Relaxed structures from a DFT study of SiMe3(NMe2) adsorbed on bare Pt(111)

They can include metastable forms and reference structures, such as a clean host or a free molecule. Learned potentials proposed many of the starting structures, and made any amorphous part.

A slab (C5H15NPt64Si), relaxed in r2SCAN+rVV10 with the first 32 atoms held:
86
Lattice="11.1024 0 0 -5.5512 9.615 0 0 0 28" pbc="T T F"
Pt 0 1.603 5
Pt 2.776 1.603 5
Pt 5.551 1.603 5
Pt 8.327 1.603 5
Pt -1.388 4.006 5
Pt 1.388 4.006 5
Pt 4.163 4.006 5
Pt 6.939 4.006 5
Pt -2.776 6.41 5
Pt 0 6.41 5
Pt 2.776 6.41 5
Pt 5.551 6.41 5
Pt -4.163 8.814 5
Pt -1.388 8.814 5
Pt 1.388 8.814 5
Pt 4.163 8.814 5
Pt 1.388 0.801 7.266
Pt 4.163 0.801 7.266
Pt 6.939 0.801 7.266
Pt 9.715 0.801 7.266
Pt 0 3.205 7.266
Pt 2.776 3.205 7.266
Pt 5.551 3.205 7.266
Pt 8.327 3.205 7.266
Pt -1.388 5.609 7.266
Pt 1.388 5.609 7.266
Pt 4.163 5.609 7.266
Pt 6.939 5.609 7.266
Pt -2.776 8.012 7.266
Pt 0 8.012 7.266
Pt 2.776 8.012 7.266
Pt 5.551 8.012 7.266
Pt 5.552 0 9.5
Pt -1.383 2.406 9.502
Pt 1.382 2.404 9.498
Pt 4.161 2.4 9.507
Pt 6.942 2.4 9.507
Pt 2.778 4.803 9.504
Pt 5.552 4.808 9.505
Pt 8.325 4.801 9.504
Pt -4.162 7.209 9.501
Pt 4.16 7.21 9.503
Pt -2.779 9.605 9.495
Pt 2.779 9.607 9.496
Pt 5.551 9.611 9.505
Pt -0.001 4.836 9.569
Pt -1.368 7.194 9.556
Pt 1.368 7.193 9.558
Pt -0.002 1.581 11.789
Pt 2.776 1.59 11.784
Pt 5.551 1.604 11.793
Pt 8.327 1.592 11.789
Pt -1.405 3.972 11.785
Pt 1.401 3.973 11.772
Pt 4.172 3.994 11.791
Pt 6.929 3.994 11.793
Pt -2.805 6.397 11.774
Pt 2.803 6.398 11.782
Pt 5.55 6.401 11.795
Pt -4.168 8.804 11.791
Pt -1.399 8.831 11.762
Pt 1.4 8.832 11.762
Pt 4.167 8.804 11.793
Pt 0.002 6.385 12.035
H 1.417 3.376 14.057
H -1.833 3.968 14.059
H -1.277 8.323 14.133
H 1.096 8.426 14.097
N -0.013 6.625 14.262
H -2.133 6.784 14.337
H 2.077 6.986 14.424
C -1.253 7.352 14.642
H 2.455 4.666 14.68
C 1.134 7.482 14.657
C 1.567 4.07 14.897
C -1.535 4.145 15.105
Si 0.057 5.079 15.273
H -1.41 3.159 15.563
H -2.368 4.648 15.602
H -1.274 7.528 15.723
H 1.081 7.715 15.726
H 1.787 3.454 15.776
C 0.219 5.609 17.067
H 1.207 6.011 17.3
H -0.533 6.325 17.401
H 0.09 4.706 17.67

A slab (C5H15NPt64Si), relaxed in r2SCAN+rVV10 with the first 32 atoms held:
86
Lattice="11.1024 0 0 -5.5512 9.615 0 0 0 28" pbc="T T F"
Pt 0 1.603 5
Pt 2.776 1.603 5
Pt 5.551 1.603 5
Pt 8.327 1.603 5
Pt -1.388 4.006 5
Pt 1.388 4.006 5
Pt 4.163 4.006 5
Pt 6.939 4.006 5
Pt -2.776 6.41 5
Pt 0 6.41 5
Pt 2.776 6.41 5
Pt 5.551 6.41 5
Pt -4.163 8.814 5
Pt -1.388 8.814 5
Pt 1.388 8.814 5
Pt 4.163 8.814 5
Pt 1.388 0.801 7.266
Pt 4.163 0.801 7.266
Pt 6.939 0.801 7.266
Pt 9.715 0.801 7.266
Pt 0 3.205 7.266
Pt 2.776 3.205 7.266
Pt 5.551 3.205 7.266
Pt 8.327 3.205 7.266
Pt -1.388 5.609 7.266
Pt 1.388 5.609 7.266
Pt 4.163 5.609 7.266
Pt 6.939 5.609 7.266
Pt -2.776 8.012 7.266
Pt 0 8.012 7.266
Pt 2.776 8.012 7.266
Pt 5.551 8.012 7.266
Pt 2.771 -0.001 9.507
Pt 5.552 0 9.505
Pt 8.326 0.003 9.501
Pt 11.092 0.002 9.495
Pt 1.388 2.404 9.5
Pt 4.161 2.408 9.507
Pt 6.933 2.405 9.504
Pt 2.77 4.815 9.496
Pt 5.556 4.81 9.502
Pt -1.391 7.215 9.504
Pt 1.385 7.209 9.502
Pt 4.16 7.212 9.505
Pt 6.937 7.206 9.499
Pt -1.392 2.43 9.556
Pt -2.752 4.792 9.569
Pt -0.025 4.799 9.557
Pt 0.009 1.584 11.762
Pt 2.777 1.602 11.793
Pt 5.536 1.601 11.793
Pt 8.301 1.584 11.774
Pt 1.409 4.008 11.762
Pt 4.154 4.012 11.789
Pt 6.901 4.008 11.785
Pt -2.797 6.439 11.773
Pt 0.004 6.44 11.782
Pt 2.769 6.418 11.793
Pt 5.531 6.419 11.789
Pt -4.174 8.821 11.784
Pt -1.394 8.828 11.791
Pt 1.38 8.817 11.795
Pt 4.153 8.815 11.791
Pt -1.409 4.021 12.035
H -0.353 1.956 14.134
H 6.671 3.652 14.061
H 0.907 3.968 14.096
H -3.316 6.744 14.054
H 8.989 1.97 14.338
N -1.207 3.893 14.262
H 0.139 5.533 14.422
C -1.187 2.456 14.643
C 0.105 4.468 14.656
H -1.688 7.01 14.693
C -2.647 6.53 14.899
C 6.986 3.798 15.106
Si -2.515 4.718 15.274
H 7.018 2.815 15.58
H 6.198 4.383 15.59
H -1.043 2.351 15.724
H 0.281 4.308 15.725
H -3.083 7.023 15.775
C -1.974 4.597 17.067
H -1.136 5.257 17.3
H -1.724 3.59 17.402
H -2.822 4.932 17.671

A slab (C5H15NPt64Si), relaxed in r2SCAN+rVV10 with the first 32 atoms held:
86
Lattice="11.1024 0 0 -5.5512 9.615 0 0 0 28" pbc="T T F"
Pt 0 1.603 5
Pt 2.776 1.603 5
Pt 5.551 1.603 5
Pt 8.327 1.603 5
Pt -1.388 4.006 5
Pt 1.388 4.006 5
Pt 4.163 4.006 5
Pt 6.939 4.006 5
Pt -2.776 6.41 5
Pt 0 6.41 5
Pt 2.776 6.41 5
Pt 5.551 6.41 5
Pt -4.163 8.814 5
Pt -1.388 8.814 5
Pt 1.388 8.814 5
Pt 4.163 8.814 5
Pt 1.388 0.801 7.266
Pt 4.163 0.801 7.266
Pt 6.939 0.801 7.266
Pt 9.715 0.801 7.266
Pt 0 3.205 7.266
Pt 2.776 3.205 7.266
Pt 5.551 3.205 7.266
Pt 8.327 3.205 7.266
Pt -1.388 5.609 7.266
Pt 1.388 5.609 7.266
Pt 4.163 5.609 7.266
Pt 6.939 5.609 7.266
Pt -2.776 8.012 7.266
Pt 0 8.012 7.266
Pt 2.776 8.012 7.266
Pt 5.551 8.012 7.266
Pt 2.773 0.005 9.5
Pt 5.557 0.004 9.501
Pt -1.387 2.408 9.505
Pt 1.386 2.398 9.502
Pt 4.163 2.405 9.505
Pt 6.94 2.399 9.498
Pt -2.777 4.809 9.506
Pt 0.004 4.81 9.506
Pt 2.78 4.807 9.497
Pt 5.545 4.808 9.495
Pt -4.161 7.213 9.502
Pt -1.387 7.218 9.507
Pt 1.385 7.213 9.504
Pt 4.164 7.238 9.55
Pt 2.8 9.601 9.566
Pt 5.527 9.604 9.564
Pt 0.015 1.629 11.784
Pt 2.783 1.609 11.793
Pt 5.543 1.608 11.789
Pt 8.314 1.63 11.772
Pt -1.386 4.024 11.791
Pt 1.388 4.011 11.79
Pt 4.164 4.002 11.793
Pt 6.938 4.014 11.784
Pt -2.769 6.415 11.789
Pt -0.006 6.414 11.792
Pt 2.763 6.388 11.76
Pt 5.563 6.389 11.762
Pt -4.135 8.824 11.774
Pt -1.386 8.82 11.794
Pt 1.36 8.822 11.786
Pt 4.159 8.829 12.035
H 0.394 1.67 14.065
H 8.229 2.199 14.057
H 3.12 6.767 14.096
H 5.491 6.929 14.138
H -4.794 8.491 14.332
N 4.185 8.595 14.263
H 2.104 8.18 14.435
C 5.444 7.902 14.643
H 7.22 0.885 14.673
C 3.061 7.707 14.66
C 8.095 1.5 14.895
C 0.094 1.494 15.11
Si 9.625 0.524 15.273
H 0.934 1.014 15.616
H -0.056 2.48 15.56
H 3.126 7.471 15.728
H 5.473 7.732 15.725
H 7.859 2.108 15.775
C 3.916 9.604 17.066
H 2.935 9.184 17.294
H 4.679 8.901 17.403
H 9.577 0.893 17.671

A slab (C5H15NPt64Si), relaxed in r2SCAN+rVV10 with the first 32 atoms held:
86
Lattice="11.1024 0 0 -5.5512 9.615 0 0 0 28" pbc="T T F"
Pt 0 1.603 5
Pt 2.776 1.603 5
Pt 5.551 1.603 5
Pt 8.327 1.603 5
Pt -1.388 4.006 5
Pt 1.388 4.006 5
Pt 4.163 4.006 5
Pt 6.939 4.006 5
Pt -2.776 6.41 5
Pt 0 6.41 5
Pt 2.776 6.41 5
Pt 5.551 6.41 5
Pt -4.163 8.814 5
Pt -1.388 8.814 5
Pt 1.388 8.814 5
Pt 4.163 8.814 5
Pt 1.388 0.801 7.266
Pt 4.163 0.801 7.266
Pt 6.939 0.801 7.266
Pt 9.715 0.801 7.266
Pt 0 3.205 7.266
Pt 2.776 3.205 7.266
Pt 5.551 3.205 7.266
Pt 8.327 3.205 7.266
Pt -1.388 5.609 7.266
Pt 1.388 5.609 7.266
Pt 4.163 5.609 7.266
Pt 6.939 5.609 7.266
Pt -2.776 8.012 7.266
Pt 0 8.012 7.266
Pt 2.776 8.012 7.266
Pt 5.551 8.012 7.266
Pt 5.552 0.009 9.52
Pt -1.385 2.405 9.504
Pt 1.391 2.406 9.507
Pt 4.166 2.401 9.518
Pt 6.932 2.406 9.517
Pt -0.001 4.809 9.508
Pt 2.772 4.809 9.504
Pt 5.555 4.806 9.519
Pt 8.318 4.801 9.519
Pt -4.162 7.211 9.512
Pt -1.385 7.209 9.505
Pt 1.386 7.211 9.508
Pt 4.164 7.207 9.509
Pt -5.551 9.614 9.509
Pt -2.775 9.612 9.512
Pt 2.776 9.61 9.505
Pt 0.002 1.6 11.791
Pt 2.763 1.6 11.793
Pt 5.539 1.588 11.827
Pt 8.335 1.596 11.773
Pt -1.376 4.008 11.789
Pt 1.387 4.006 11.795
Pt 4.15 4.014 11.782
Pt 6.947 4.02 11.829
Pt -2.77 6.421 11.794
Pt 0.001 6.408 11.796
Pt 2.776 6.41 11.795
Pt 5.548 6.419 11.795
Pt -4.167 8.814 11.798
Pt -1.397 8.8 11.793
Pt 1.392 8.801 11.79
Pt 4.166 8.812 11.793
H 5.596 1.596 13.731
H 7.005 3.905 13.761
H 9.609 2.563 14.255
H 2.236 9.412 14.273
C 5.515 1.835 14.883
C 6.783 3.848 14.911
H 4.612 2.445 14.956
H 5.85 4.406 15.025
H 5.377 0.859 15.344
C 9.627 2.43 15.343
N 6.673 2.503 15.326
H 7.617 4.37 15.376
C 2.395 9.457 15.358
H -0.608 1.803 15.572
H 3.329 8.927 15.562
H -1.303 3.409 15.798
H 1.588 8.9 15.84
Si 8.079 1.6 15.952
C 7.987 1.672 17.815
H 7.065 1.219 18.185
H 8.023 2.703 18.174
H 8.827 1.134 18.262

A slab (C5H15NPt64Si), relaxed in rev-vdW-DF2 with the first 32 atoms held:
86
Lattice="11.1835 0 0 -5.5917 9.6852 0 0 0 28.2044" pbc="T T F"
Pt 0 1.615 5.037
Pt 2.796 1.615 5.037
Pt 5.591 1.615 5.037
Pt 8.388 1.615 5.037
Pt -1.398 4.035 5.037
Pt 1.398 4.035 5.037
Pt 4.193 4.035 5.037
Pt 6.99 4.035 5.037
Pt -2.796 6.457 5.037
Pt 0 6.457 5.037
Pt 2.796 6.457 5.037
Pt 5.592 6.457 5.037
Pt -4.193 8.878 5.037
Pt -1.398 8.878 5.037
Pt 1.398 8.878 5.037
Pt 4.193 8.878 5.037
Pt 1.398 0.807 7.319
Pt 4.193 0.807 7.319
Pt 6.99 0.807 7.319
Pt 9.786 0.807 7.319
Pt 0 3.228 7.319
Pt 2.796 3.228 7.319
Pt 5.592 3.228 7.319
Pt 8.388 3.228 7.319
Pt -1.398 5.65 7.319
Pt 1.398 5.65 7.319
Pt 4.193 5.65 7.319
Pt 6.99 5.65 7.319
Pt -2.796 8.07 7.319
Pt 0 8.07 7.319
Pt 2.796 8.07 7.319
Pt 5.592 8.07 7.319
Pt 5.592 0 9.568
Pt -1.393 2.423 9.569
Pt 1.393 2.424 9.57
Pt 4.191 2.418 9.576
Pt 6.992 2.418 9.575
Pt 2.797 4.838 9.573
Pt 5.591 4.844 9.574
Pt 8.386 4.838 9.572
Pt 0 4.87 9.633
Pt -1.378 7.247 9.624
Pt 1.377 7.247 9.623
Pt -4.191 7.262 9.572
Pt 4.191 7.262 9.571
Pt -2.8 9.677 9.565
Pt 2.799 9.677 9.565
Pt 5.592 9.682 9.574
Pt -1.408 8.896 11.843
Pt 1.407 8.895 11.845
Pt 0 1.595 11.871
Pt 2.795 1.604 11.869
Pt 5.592 1.616 11.875
Pt 8.387 1.603 11.868
Pt -1.413 4.005 11.859
Pt 1.413 4.006 11.864
Pt 4.202 4.025 11.875
Pt 6.98 4.025 11.873
Pt -2.821 6.445 11.863
Pt 2.82 6.444 11.859
Pt 5.592 6.449 11.878
Pt -4.198 8.869 11.875
Pt 4.197 8.869 11.873
Pt -0.003 6.431 12.122
H -1.612 3.643 14.141
H 1.623 3.8 14.147
H 1.275 8.39 14.221
H -1.111 8.493 14.202
N 0.006 6.689 14.402
H 2.135 6.85 14.488
H -2.098 7.043 14.53
C 1.245 7.429 14.768
C -1.153 7.547 14.774
C -1.631 4.184 15.109
H -2.539 4.804 15.124
C 1.481 4.133 15.196
Si -0.067 5.141 15.431
H 2.394 4.665 15.502
H 1.397 3.219 15.808
H -1.119 7.795 15.85
H -1.73 3.418 15.897
H 1.258 7.649 15.85
C -0.122 5.684 17.237
H -1.048 6.214 17.502
H 0.734 6.302 17.544
H -0.09 4.766 17.845

A slab (C5H15NPt64Si), relaxed in vdW-DF2 with the first 32 atoms held:
86
Lattice="11.6431 0 0 -5.8215 10.0832 0 0 0 29.3636" pbc="T T F"
Pt 0 1.681 5.243
Pt 2.911 1.681 5.243
Pt 5.821 1.681 5.243
Pt 8.732 1.681 5.243
Pt -1.456 4.201 5.243
Pt 1.456 4.201 5.243
Pt 4.366 4.201 5.243
Pt 7.277 4.201 5.243
Pt -2.911 6.722 5.243
Pt 0 6.722 5.243
Pt 2.911 6.722 5.243
Pt 5.821 6.722 5.243
Pt -4.366 9.243 5.243
Pt -1.456 9.243 5.243
Pt 1.456 9.243 5.243
Pt 4.366 9.243 5.243
Pt 1.456 0.84 7.62
Pt 4.366 0.84 7.62
Pt 7.277 0.84 7.62
Pt 10.188 0.84 7.62
Pt 0 3.361 7.62
Pt 2.911 3.361 7.62
Pt 5.821 3.361 7.62
Pt 8.732 3.361 7.62
Pt -1.456 5.882 7.62
Pt 1.456 5.882 7.62
Pt 4.366 5.882 7.62
Pt 7.277 5.882 7.62
Pt -2.911 8.402 7.62
Pt 0 8.402 7.62
Pt 2.911 8.402 7.62
Pt 5.821 8.402 7.62
Pt -1.447 2.515 9.96
Pt 1.449 2.515 9.959
Pt 4.363 2.509 9.968
Pt 7.282 2.509 9.968
Pt 2.914 5.03 9.964
Pt 5.823 5.036 9.967
Pt 8.731 5.03 9.963
Pt 0.001 5.069 10.032
Pt -1.431 7.535 10.02
Pt 1.433 7.534 10.02
Pt -4.361 7.553 9.964
Pt 4.363 7.553 9.964
Pt -2.914 10.065 9.957
Pt 0.001 10.075 9.958
Pt 2.916 10.065 9.956
Pt 5.823 10.07 9.969
Pt -1.473 4.144 12.349
Pt 1.478 4.143 12.348
Pt -1.461 9.241 12.334
Pt 1.466 9.242 12.333
Pt 0.002 1.637 12.371
Pt 2.912 1.649 12.367
Pt 8.736 1.649 12.367
Pt 5.824 1.664 12.372
Pt 4.38 4.17 12.372
Pt 7.268 4.17 12.372
Pt -2.934 6.69 12.357
Pt 2.939 6.691 12.358
Pt 5.824 6.696 12.377
Pt -4.366 9.212 12.374
Pt 4.371 9.213 12.375
Pt 0.004 6.657 12.629
H -1.592 4.061 14.843
H 1.659 4.085 14.842
H -1.22 8.677 14.922
H 1.179 8.708 14.92
N 0.002 6.953 15.225
H -2.122 7.196 15.268
H 2.12 7.252 15.273
C -1.228 7.763 15.522
C 1.21 7.796 15.522
C -1.527 4.39 15.886
C 1.598 4.428 15.881
H -2.445 4.934 16.122
H 2.504 4.999 16.097
Si 0.024 5.397 16.222
H -1.504 3.489 16.508
H 1.607 3.536 16.517
H -1.262 8.049 16.581
H 1.233 8.086 16.581
C 0.022 5.891 18.057
H -0.867 6.458 18.341
H 0.902 6.476 18.337
H 0.032 4.979 18.66
